Relaxed structures from a DFT study of F2 adsorbed on bare Pt(111)

They can include metastable forms and reference structures, such as a clean host or a free molecule. Learned potentials proposed many of the starting structures, and made any amorphous part.

A slab (F2Pt64), relaxed in r2SCAN+rVV10 with the first 32 atoms held:
66
Lattice="11.1024 0 0 -5.5512 9.615 0 0 0 24" pbc="T T F"
Pt 0 1.603 5
Pt 2.776 1.603 5
Pt 5.551 1.603 5
Pt 8.327 1.603 5
Pt -1.388 4.006 5
Pt 1.388 4.006 5
Pt 4.163 4.006 5
Pt 6.939 4.006 5
Pt -2.776 6.41 5
Pt 0 6.41 5
Pt 2.776 6.41 5
Pt 5.551 6.41 5
Pt -4.163 8.814 5
Pt -1.388 8.814 5
Pt 1.388 8.814 5
Pt 4.163 8.814 5
Pt 1.388 0.801 7.266
Pt 4.163 0.801 7.266
Pt 6.939 0.801 7.266
Pt 9.715 0.801 7.266
Pt 0 3.205 7.266
Pt 2.776 3.205 7.266
Pt 5.551 3.205 7.266
Pt 8.327 3.205 7.266
Pt -1.388 5.609 7.266
Pt 1.388 5.609 7.266
Pt 4.163 5.609 7.266
Pt 6.939 5.609 7.266
Pt -2.776 8.012 7.266
Pt 0 8.012 7.266
Pt 2.776 8.012 7.266
Pt 5.551 8.012 7.266
Pt -0.002 0.011 9.491
Pt 2.784 0.002 9.523
Pt 8.314 0.002 9.523
Pt -1.387 2.407 9.501
Pt 1.383 2.406 9.501
Pt 4.161 2.406 9.499
Pt 6.938 2.406 9.499
Pt -2.775 4.807 9.499
Pt -0.002 4.806 9.497
Pt 2.771 4.806 9.5
Pt 5.549 4.809 9.505
Pt -4.166 7.215 9.503
Pt -1.39 7.222 9.532
Pt 1.386 7.22 9.531
Pt 4.162 7.216 9.503
Pt -0.002 9.601 9.577
Pt -0.005 1.615 11.793
Pt 2.754 1.635 11.774
Pt 8.338 1.635 11.775
Pt 5.547 1.65 11.773
Pt -1.394 4.009 11.794
Pt 1.384 4.009 11.794
Pt 4.16 4.017 11.791
Pt 6.933 4.018 11.791
Pt -2.796 6.391 11.773
Pt -0.005 6.373 11.768
Pt 2.786 6.39 11.773
Pt 5.547 6.413 11.788
Pt -4.194 8.822 11.771
Pt -1.416 8.824 11.843
Pt 1.409 8.826 11.844
Pt 4.185 8.822 11.771
F -1.554 8.799 13.777
F 1.54 8.795 13.779

A slab (F2Pt64), relaxed in r2SCAN+rVV10 with the first 32 atoms held:
66
Lattice="11.1024 0 0 -5.5512 9.615 0 0 0 24" pbc="T T F"
Pt 0 1.603 5
Pt 2.776 1.603 5
Pt 5.551 1.603 5
Pt 8.327 1.603 5
Pt -1.388 4.006 5
Pt 1.388 4.006 5
Pt 4.163 4.006 5
Pt 6.939 4.006 5
Pt -2.776 6.41 5
Pt 0 6.41 5
Pt 2.776 6.41 5
Pt 5.551 6.41 5
Pt -4.163 8.814 5
Pt -1.388 8.814 5
Pt 1.388 8.814 5
Pt 4.163 8.814 5
Pt 1.388 0.801 7.266
Pt 4.163 0.801 7.266
Pt 6.939 0.801 7.266
Pt 9.715 0.801 7.266
Pt 0 3.205 7.266
Pt 2.776 3.205 7.266
Pt 5.551 3.205 7.266
Pt 8.327 3.205 7.266
Pt -1.388 5.609 7.266
Pt 1.388 5.609 7.266
Pt 4.163 5.609 7.266
Pt 6.939 5.609 7.266
Pt -2.776 8.012 7.266
Pt 0 8.012 7.266
Pt 2.776 8.012 7.266
Pt 5.551 8.012 7.266
Pt 1.385 2.397 9.499
Pt 4.163 2.4 9.504
Pt 6.941 2.397 9.499
Pt 9.715 2.397 9.496
Pt -2.777 4.813 9.532
Pt 0.001 4.813 9.532
Pt 2.776 4.806 9.502
Pt 5.55 4.806 9.502
Pt -4.154 7.208 9.523
Pt 1.378 7.208 9.523
Pt 4.163 7.216 9.492
Pt -2.776 9.611 9.499
Pt 0 9.611 9.499
Pt 2.778 9.612 9.501
Pt 5.549 9.612 9.501
Pt -1.388 7.191 9.578
Pt 0.001 1.593 11.793
Pt 2.777 1.601 11.791
Pt 5.55 1.601 11.791
Pt 8.326 1.593 11.793
Pt -1.388 3.957 11.766
Pt 1.403 3.975 11.772
Pt 4.163 3.996 11.787
Pt 6.924 3.975 11.772
Pt -2.799 6.409 11.844
Pt 0.024 6.409 11.844
Pt 2.802 6.405 11.771
Pt 5.525 6.405 11.771
Pt -4.18 8.834 11.774
Pt 1.405 8.834 11.774
Pt 4.164 8.813 11.792
Pt -1.388 8.85 11.771
F -2.932 6.38 13.777
F 0.157 6.381 13.777

A slab (F2Pt64), relaxed in r2SCAN+rVV10 with the first 32 atoms held:
66
Lattice="11.1024 0 0 -5.5512 9.615 0 0 0 24" pbc="T T F"
Pt 0 1.603 5
Pt 2.776 1.603 5
Pt 5.551 1.603 5
Pt 8.327 1.603 5
Pt -1.388 4.006 5
Pt 1.388 4.006 5
Pt 4.163 4.006 5
Pt 6.939 4.006 5
Pt -2.776 6.41 5
Pt 0 6.41 5
Pt 2.776 6.41 5
Pt 5.551 6.41 5
Pt -4.163 8.814 5
Pt -1.388 8.814 5
Pt 1.388 8.814 5
Pt 4.163 8.814 5
Pt 1.388 0.801 7.266
Pt 4.163 0.801 7.266
Pt 6.939 0.801 7.266
Pt 9.715 0.801 7.266
Pt 0 3.205 7.266
Pt 2.776 3.205 7.266
Pt 5.551 3.205 7.266
Pt 8.327 3.205 7.266
Pt -1.388 5.609 7.266
Pt 1.388 5.609 7.266
Pt 4.163 5.609 7.266
Pt 6.939 5.609 7.266
Pt -2.776 8.012 7.266
Pt 0 8.012 7.266
Pt 2.776 8.012 7.266
Pt 5.551 8.012 7.266
Pt 1.388 2.397 9.496
Pt 4.161 2.397 9.499
Pt 6.939 2.399 9.504
Pt 9.717 2.397 9.499
Pt -0.001 4.813 9.532
Pt 2.777 4.813 9.532
Pt 5.552 4.805 9.503
Pt 8.327 4.805 9.503
Pt -4.163 7.216 9.492
Pt -1.378 7.207 9.524
Pt 4.154 7.207 9.524
Pt -5.548 9.612 9.501
Pt -2.778 9.612 9.501
Pt 0 9.61 9.499
Pt 2.776 9.61 9.499
Pt 1.388 7.191 9.577
Pt 0 1.592 11.794
Pt 2.777 1.592 11.794
Pt 5.553 1.601 11.791
Pt 8.326 1.601 11.791
Pt -1.402 3.974 11.773
Pt 1.388 3.957 11.766
Pt 4.179 3.974 11.773
Pt 6.94 3.995 11.788
Pt -2.801 6.404 11.772
Pt -0.025 6.409 11.844
Pt 2.801 6.409 11.844
Pt 5.578 6.404 11.772
Pt -4.163 8.813 11.793
Pt -1.404 8.833 11.774
Pt 1.388 8.849 11.771
Pt 4.181 8.833 11.774
F -0.152 6.383 13.778
F 2.929 6.383 13.778

A slab (F2Pt64), relaxed in r2SCAN+rVV10 with the first 32 atoms held:
66
Lattice="11.1024 0 0 -5.5512 9.615 0 0 0 24" pbc="T T F"
Pt 0 1.603 5
Pt 2.776 1.603 5
Pt 5.551 1.603 5
Pt 8.327 1.603 5
Pt -1.388 4.006 5
Pt 1.388 4.006 5
Pt 4.163 4.006 5
Pt 6.939 4.006 5
Pt -2.776 6.41 5
Pt 0 6.41 5
Pt 2.776 6.41 5
Pt 5.551 6.41 5
Pt -4.163 8.814 5
Pt -1.388 8.814 5
Pt 1.388 8.814 5
Pt 4.163 8.814 5
Pt 1.388 0.801 7.266
Pt 4.163 0.801 7.266
Pt 6.939 0.801 7.266
Pt 9.715 0.801 7.266
Pt 0 3.205 7.266
Pt 2.776 3.205 7.266
Pt 5.551 3.205 7.266
Pt 8.327 3.205 7.266
Pt -1.388 5.609 7.266
Pt 1.388 5.609 7.266
Pt 4.163 5.609 7.266
Pt 6.939 5.609 7.266
Pt -2.776 8.012 7.266
Pt 0 8.012 7.266
Pt 2.776 8.012 7.266
Pt 5.551 8.012 7.266
Pt 1.39 2.4 9.496
Pt 4.167 2.403 9.489
Pt 6.953 2.394 9.498
Pt -2.752 4.796 9.499
Pt 0.014 4.794 9.495
Pt 2.777 4.8 9.502
Pt 5.562 4.797 9.504
Pt -4.146 7.198 9.504
Pt -1.368 7.211 9.536
Pt 4.179 7.191 9.5
Pt -5.529 9.611 9.495
Pt -2.753 9.603 9.529
Pt 0.009 9.602 9.53
Pt 2.792 9.607 9.494
Pt 9.703 2.377 9.563
Pt 1.408 7.229 9.558
Pt 5.519 1.647 11.714
Pt 0.089 1.575 11.807
Pt 2.786 1.602 11.779
Pt 8.457 1.604 11.787
Pt -1.326 4.002 11.805
Pt 1.431 3.977 11.81
Pt 4.192 4.001 11.797
Pt 6.979 3.991 11.774
Pt 0.04 6.327 11.789
Pt 2.848 6.333 11.807
Pt -2.748 6.361 11.784
Pt 5.603 6.375 11.799
Pt 1.473 8.687 11.778
Pt -4.134 8.777 11.783
Pt -1.352 8.781 11.831
Pt 4.248 8.758 11.751
F 7.402 0.529 13.356
F -1.318 8.83 13.776

A slab (F2Pt64), relaxed in rev-vdW-DF2 with the first 32 atoms held:
66
Lattice="11.1835 0 0 -5.5917 9.6852 0 0 0 24.1752" pbc="T T F"
Pt 0 1.615 5.037
Pt 2.796 1.615 5.037
Pt 5.591 1.615 5.037
Pt 8.388 1.615 5.037
Pt -1.398 4.035 5.037
Pt 1.398 4.035 5.037
Pt 4.193 4.035 5.037
Pt 6.99 4.035 5.037
Pt -2.796 6.457 5.037
Pt 0 6.457 5.037
Pt 2.796 6.457 5.037
Pt 5.592 6.457 5.037
Pt -4.193 8.878 5.037
Pt -1.398 8.878 5.037
Pt 1.398 8.878 5.037
Pt 4.193 8.878 5.037
Pt 1.398 0.807 7.319
Pt 4.193 0.807 7.319
Pt 6.99 0.807 7.319
Pt 9.786 0.807 7.319
Pt 0 3.228 7.319
Pt 2.796 3.228 7.319
Pt 5.592 3.228 7.319
Pt 8.388 3.228 7.319
Pt -1.398 5.65 7.319
Pt 1.398 5.65 7.319
Pt 4.193 5.65 7.319
Pt 6.99 5.65 7.319
Pt -2.796 8.07 7.319
Pt 0 8.07 7.319
Pt 2.796 8.07 7.319
Pt 5.592 8.07 7.319
Pt -1.395 2.415 9.568
Pt 1.398 2.416 9.565
Pt 4.192 2.415 9.568
Pt 6.99 2.418 9.573
Pt -0.001 4.849 9.6
Pt 2.798 4.849 9.6
Pt 5.593 4.841 9.571
Pt 8.387 4.841 9.571
Pt 1.398 7.245 9.646
Pt -4.194 7.27 9.56
Pt -1.387 7.261 9.593
Pt 4.184 7.261 9.593
Pt -5.589 9.683 9.57
Pt -2.798 9.683 9.57
Pt 0 9.682 9.568
Pt 2.797 9.682 9.568
Pt 1.399 3.988 11.847
Pt 0.001 1.607 11.876
Pt 2.797 1.607 11.876
Pt 5.594 1.616 11.874
Pt 8.387 1.615 11.874
Pt -1.414 4.005 11.855
Pt 4.211 4.005 11.855
Pt 6.991 4.027 11.871
Pt -2.823 6.454 11.853
Pt -0.027 6.458 11.926
Pt 2.823 6.458 11.926
Pt 5.62 6.454 11.854
Pt -4.193 8.88 11.875
Pt -1.415 8.902 11.857
Pt 1.398 8.919 11.854
Pt 4.212 8.902 11.857
F -0.153 6.434 13.881
F 2.949 6.434 13.881

A slab (F2Pt64), relaxed in vdW-DF2 with the first 32 atoms held:
66
Lattice="11.6431 0 0 -5.8215 10.0832 0 0 0 25.1688" pbc="T T F"
Pt 0 1.681 5.244
Pt 2.911 1.681 5.244
Pt 5.821 1.681 5.244
Pt 8.732 1.681 5.244
Pt -1.456 4.201 5.244
Pt 1.456 4.201 5.244
Pt 4.366 4.201 5.244
Pt 7.277 4.201 5.244
Pt -2.911 6.722 5.244
Pt 0 6.722 5.244
Pt 2.911 6.722 5.244
Pt 5.821 6.722 5.244
Pt -4.366 9.243 5.244
Pt -1.456 9.243 5.244
Pt 1.456 9.243 5.244
Pt 4.366 9.243 5.244
Pt 1.456 0.84 7.62
Pt 4.366 0.84 7.62
Pt 7.277 0.84 7.62
Pt 10.188 0.84 7.62
Pt 0 3.361 7.62
Pt 2.911 3.361 7.62
Pt 5.821 3.361 7.62
Pt 8.732 3.361 7.62
Pt -1.456 5.882 7.62
Pt 1.456 5.882 7.62
Pt 4.366 5.882 7.62
Pt 7.277 5.882 7.62
Pt -2.911 8.402 7.62
Pt 0 8.402 7.62
Pt 2.911 8.402 7.62
Pt 5.821 8.402 7.62
Pt -4.366 7.573 9.944
Pt -1.45 2.515 9.956
Pt 1.456 2.518 9.952
Pt 4.362 2.515 9.956
Pt 7.277 2.518 9.963
Pt -2.909 5.044 9.96
Pt 5.821 5.044 9.96
Pt 0.001 5.055 10.001
Pt 2.911 5.055 10.001
Pt -1.434 7.559 9.992
Pt 4.345 7.559 9.993
Pt -5.819 10.08 9.959
Pt -2.912 10.08 9.959
Pt 0.001 10.077 9.956
Pt 2.91 10.077 9.956
Pt 1.456 7.535 10.075
Pt 1.456 4.13 12.333
Pt -1.478 4.157 12.342
Pt 4.39 4.157 12.342
Pt -2.954 6.726 12.339
Pt 5.866 6.726 12.34
Pt -1.483 9.289 12.349
Pt 1.456 9.316 12.345
Pt 4.395 9.289 12.349
Pt 0.001 1.672 12.377
Pt 2.912 1.673 12.377
Pt 5.824 1.69 12.373
Pt 8.731 1.69 12.373
Pt 7.278 4.193 12.364
Pt -0.046 6.736 12.433
Pt 2.957 6.736 12.433
Pt -4.365 9.255 12.376
F -0.186 6.685 14.428
F 3.097 6.685 14.428

A slab (F2Pt64), relaxed in RPBE with the first 32 atoms held:
66
Lattice="11.2922 0 0 -5.6461 9.7794 0 0 0 24.4104" pbc="T T F"
Pt 0 1.63 5.085
Pt 2.824 1.63 5.085
Pt 5.646 1.63 5.085
Pt 8.469 1.63 5.085
Pt -1.412 4.074 5.085
Pt 1.412 4.074 5.085
Pt 4.234 4.074 5.085
Pt 7.058 4.074 5.085
Pt -2.824 6.52 5.085
Pt 0 6.52 5.085
Pt 2.823 6.52 5.085
Pt 5.646 6.52 5.085
Pt -4.234 8.965 5.085
Pt -1.412 8.965 5.085
Pt 1.412 8.965 5.085
Pt 4.234 8.965 5.085
Pt 1.412 0.815 7.39
Pt 4.234 0.815 7.39
Pt 7.058 0.815 7.39
Pt 9.881 0.815 7.39
Pt 0 3.26 7.39
Pt 2.823 3.26 7.39
Pt 5.646 3.26 7.39
Pt 8.469 3.26 7.39
Pt -1.412 5.705 7.39
Pt 1.412 5.705 7.39
Pt 4.234 5.705 7.39
Pt 7.058 5.705 7.39
Pt -2.824 8.149 7.39
Pt 0 8.149 7.39
Pt 2.823 8.149 7.39
Pt 5.646 8.149 7.39
Pt -4.234 7.342 9.648
Pt -1.408 2.439 9.656
Pt 1.412 2.441 9.653
Pt 4.232 2.439 9.657
Pt 7.058 2.442 9.662
Pt -2.823 4.889 9.659
Pt -0.001 4.901 9.696
Pt 2.825 4.901 9.696
Pt 5.647 4.889 9.659
Pt -1.397 7.331 9.686
Pt 4.22 7.331 9.687
Pt -5.644 9.777 9.658
Pt -2.825 9.777 9.658
Pt 0 9.775 9.656
Pt 2.823 9.775 9.656
Pt 1.412 7.31 9.754
Pt 0.001 1.622 11.989
Pt 2.824 1.622 11.988
Pt 5.648 1.633 11.987
Pt 8.469 1.633 11.987
Pt -1.43 4.039 11.963
Pt 1.412 4.02 11.956
Pt 4.254 4.039 11.963
Pt 7.059 4.066 11.982
Pt -2.855 6.518 11.96
Pt 5.68 6.518 11.96
Pt -4.234 8.969 11.987
Pt -1.431 8.995 11.966
Pt 1.412 9.014 11.963
Pt 4.256 8.994 11.966
Pt -0.034 6.522 12.062
Pt 2.857 6.522 12.062
F -0.184 6.497 14.032
F 3.008 6.497 14.032
